Relaxed structures from a DFT study of atomic Cl adsorbed on Si-terminated hexagonal MoSi2(10-11)

They can include metastable forms and reference structures, such as a clean host or a free molecule. Learned potentials proposed many of the starting structures, and made any amorphous part.

A slab (ClMo18Si42), relaxed in rev-vdW-DF2 with the first 27 atoms held:
61
Lattice="10.3614 0 0 -1.1248 10.3002 0 0 0 22.5" pbc="T T F"
Si 4.466 0.665 6
Si 9.451 2.389 6.018
Si 7.545 4.098 6
Si 2.169 5.822 6.018
Si 0.262 7.532 6
Si 5.248 9.255 6.018
Si 1.502 1.751 6.596
Si 4.58 5.184 6.596
Si 7.659 8.617 6.596
Si 7.383 1.099 7.139
Mo 5.476 2.832 7.148
Si 0.1 4.532 7.139
Mo 8.555 6.265 7.148
Si 3.179 7.965 7.139
Mo 1.273 9.699 7.148
Mo 9.818 0.487 7.717
Mo 2.536 3.92 7.717
Mo 5.614 7.354 7.717
Si 3.408 1.566 8.296
Mo 8.417 3.292 8.287
Si 6.487 4.999 8.296
Mo 1.134 6.726 8.287
Si -0.796 8.433 8.296
Mo 4.213 10.159 8.287
Si 0.491 2.657 8.839
Si 3.57 6.09 8.839
Si 6.649 9.524 8.839
Si 1.386 0.373 9.374
Si 6.36 2.083 9.424
Si 4.469 3.806 9.384
Si 9.454 5.542 9.424
Si 7.544 7.237 9.378
Si 2.161 8.981 9.419
Si 8.775 1.474 10.079
Si 1.486 4.903 10.066
Si 4.562 8.342 10.07
Mo 2.341 2.551 10.476
Si 7.382 4.237 10.501
Mo 8.503 9.424 10.477
Si 4.28 0.835 10.584
Mo 5.413 5.971 10.562
Si 0.063 7.708 10.576
Mo 2.467 7.072 11.139
Mo 6.711 0.187 11.185
Mo 9.795 3.619 11.18
Mo 5.269 3.033 11.624
Mo 8.36 6.474 11.612
Mo 1.06 9.919 11.606
Si 0.319 1.273 11.832
Si 3.358 4.689 11.802
Si 6.503 8.139 11.834
Si 7.69 2.377 12.23
Si 0.398 5.839 12.218
Si 3.435 9.283 12.257
Si 6.625 4.933 12.727
Si 4.451 7.065 12.723
Si 8.79 0 12.844
Si 3.218 1.729 12.819
Si 1.515 3.45 12.844
Si 9.404 8.6 12.827
Cl 4.575 6.408 14.715

A slab (ClMo18Si42), relaxed in rev-vdW-DF2 with the first 27 atoms held:
61
Lattice="10.3614 0 0 -1.1248 10.3002 0 0 0 22.5" pbc="T T F"
Si 4.466 0.665 6
Si 9.451 2.389 6.018
Si 7.545 4.098 6
Si 2.169 5.822 6.018
Si 0.262 7.532 6
Si 5.248 9.255 6.018
Si 1.502 1.751 6.596
Si 4.58 5.184 6.596
Si 7.659 8.617 6.596
Si 7.383 1.099 7.139
Mo 5.476 2.832 7.148
Si 0.1 4.532 7.139
Mo 8.555 6.265 7.148
Si 3.179 7.965 7.139
Mo 1.273 9.699 7.148
Mo 9.818 0.487 7.717
Mo 2.536 3.92 7.717
Mo 5.614 7.354 7.717
Si 3.408 1.566 8.296
Mo 8.417 3.292 8.287
Si 6.487 4.999 8.296
Mo 1.134 6.726 8.287
Si -0.796 8.433 8.296
Mo 4.213 10.159 8.287
Si 0.491 2.657 8.839
Si 3.57 6.09 8.839
Si 6.649 9.524 8.839
Si 1.391 0.372 9.386
Si 6.36 2.099 9.422
Si 4.468 3.803 9.366
Si 9.453 5.54 9.416
Si 7.554 7.238 9.37
Si 2.147 8.976 9.435
Si 4.544 8.342 10.045
Si 8.764 1.472 10.076
Si 1.488 4.912 10.081
Mo 2.345 2.558 10.47
Mo 5.425 5.992 10.482
Mo 8.523 9.412 10.521
Si 4.266 0.835 10.593
Si 7.344 4.254 10.562
Si 0.067 7.711 10.624
Mo 6.698 0.191 11.147
Mo 9.774 3.632 11.168
Mo 2.508 7.042 11.162
Mo 5.257 3.058 11.602
Mo 8.313 6.451 11.61
Mo 1.105 9.955 11.643
Si 0.293 1.282 11.815
Si 3.396 4.707 11.827
Si 6.363 8.12 11.797
Si 7.641 2.427 12.238
Si 0.384 5.814 12.214
Si 3.504 9.245 12.213
Si 8.686 0.115 12.828
Si 3.242 1.8 12.826
Si 1.457 3.437 12.823
Si 6.289 5.141 12.819
Si 4.553 6.863 12.863
Si 8.696 8.403 13.005
Cl 0.25 9.057 13.932

A slab (ClMo18Si42), relaxed in rev-vdW-DF2 with the first 27 atoms held:
61
Lattice="10.3614 0 0 -1.1248 10.3002 0 0 0 22.5" pbc="T T F"
Si 4.466 0.665 6
Si 9.451 2.389 6.018
Si 7.545 4.098 6
Si 2.169 5.822 6.018
Si 0.262 7.532 6
Si 5.248 9.255 6.018
Si 1.502 1.751 6.596
Si 4.58 5.184 6.596
Si 7.659 8.617 6.596
Si 7.383 1.099 7.139
Mo 5.476 2.832 7.148
Si 0.1 4.532 7.139
Mo 8.555 6.265 7.148
Si 3.179 7.965 7.139
Mo 1.273 9.699 7.148
Mo 9.818 0.487 7.717
Mo 2.536 3.92 7.717
Mo 5.614 7.354 7.717
Si 3.408 1.566 8.296
Mo 8.417 3.292 8.287
Si 6.487 4.999 8.296
Mo 1.134 6.726 8.287
Si -0.796 8.433 8.296
Mo 4.213 10.159 8.287
Si 0.491 2.657 8.839
Si 3.57 6.09 8.839
Si 6.649 9.524 8.839
Si 1.389 0.378 9.377
Si 6.364 2.089 9.415
Si 4.475 3.799 9.362
Si 9.441 5.542 9.419
Si 7.551 7.241 9.364
Si 2.153 8.974 9.424
Si 4.585 8.328 10.028
Si 8.78 1.479 10.085
Si 1.473 4.901 10.077
Mo 2.36 2.553 10.526
Mo 5.421 5.982 10.485
Mo 8.5 9.421 10.473
Si 7.364 4.271 10.573
Si 0.084 7.709 10.568
Si 4.244 0.838 10.667
Mo 6.71 0.201 11.157
Mo 9.769 3.639 11.168
Mo 2.514 7.048 11.173
Mo 5.305 3.083 11.596
Mo 8.342 6.492 11.594
Mo 1.01 9.83 11.61
Si 3.391 4.741 11.74
Si 0.321 1.262 11.841
Si 6.459 8.147 11.839
Si 7.678 2.402 12.224
Si 3.505 9.203 12.194
Si 0.374 5.915 12.255
Si 8.787 0.041 12.823
Si 1.301 3.545 12.805
Si 6.359 5.197 12.819
Si 9.308 8.578 12.816
Si 4.596 6.879 12.864
Si 3.373 2.631 13.118
Cl 2.26 10.045 13.899

A slab (ClMo18Si42), relaxed in rev-vdW-DF2 with the first 27 atoms held:
61
Lattice="10.3614 0 0 -1.1248 10.3002 0 0 0 22.5" pbc="T T F"
Si 4.466 0.665 6
Si 9.451 2.389 6.018
Si 7.545 4.098 6
Si 2.169 5.822 6.018
Si 0.262 7.532 6
Si 5.248 9.255 6.018
Si 1.502 1.751 6.596
Si 4.58 5.184 6.596
Si 7.659 8.617 6.596
Si 7.383 1.099 7.139
Mo 5.476 2.832 7.148
Si 0.1 4.532 7.139
Mo 8.555 6.265 7.148
Si 3.179 7.965 7.139
Mo 1.273 9.699 7.148
Mo 9.818 0.487 7.717
Mo 2.536 3.92 7.717
Mo 5.614 7.354 7.717
Si 3.408 1.566 8.296
Mo 8.417 3.292 8.287
Si 6.487 4.999 8.296
Mo 1.134 6.726 8.287
Si -0.796 8.433 8.296
Mo 4.213 10.159 8.287
Si 0.491 2.657 8.839
Si 3.57 6.09 8.839
Si 6.649 9.524 8.839
Si 1.39 0.373 9.365
Si 6.356 2.108 9.424
Si 4.467 3.801 9.374
Si 9.443 5.542 9.43
Si 7.546 7.239 9.372
Si 2.158 8.972 9.441
Si 8.761 1.482 10.077
Si 1.485 4.922 10.088
Si 4.567 8.347 10.096
Mo 2.344 2.561 10.466
Mo 5.421 5.983 10.465
Mo 8.492 9.425 10.476
Si 4.267 0.815 10.641
Si 7.353 4.272 10.588
Si 0.071 7.716 10.586
Mo 6.716 0.208 11.141
Mo 9.784 3.633 11.179
Mo 2.51 7.059 11.208
Mo 5.26 3.048 11.617
Mo 8.333 6.492 11.612
Mo 1.031 9.936 11.592
Si 0.302 1.286 11.806
Si 3.398 4.702 11.824
Si 6.457 8.153 11.843
Si 7.669 2.401 12.228
Si 0.371 5.863 12.239
Si 3.393 9.268 12.392
Si 8.772 0.016 12.82
Si 3.186 1.738 12.82
Si 1.471 3.448 12.816
Si 6.319 5.164 12.819
Si 4.584 6.844 12.802
Si 9.388 8.598 12.835
Cl 3.86 9.642 14.442
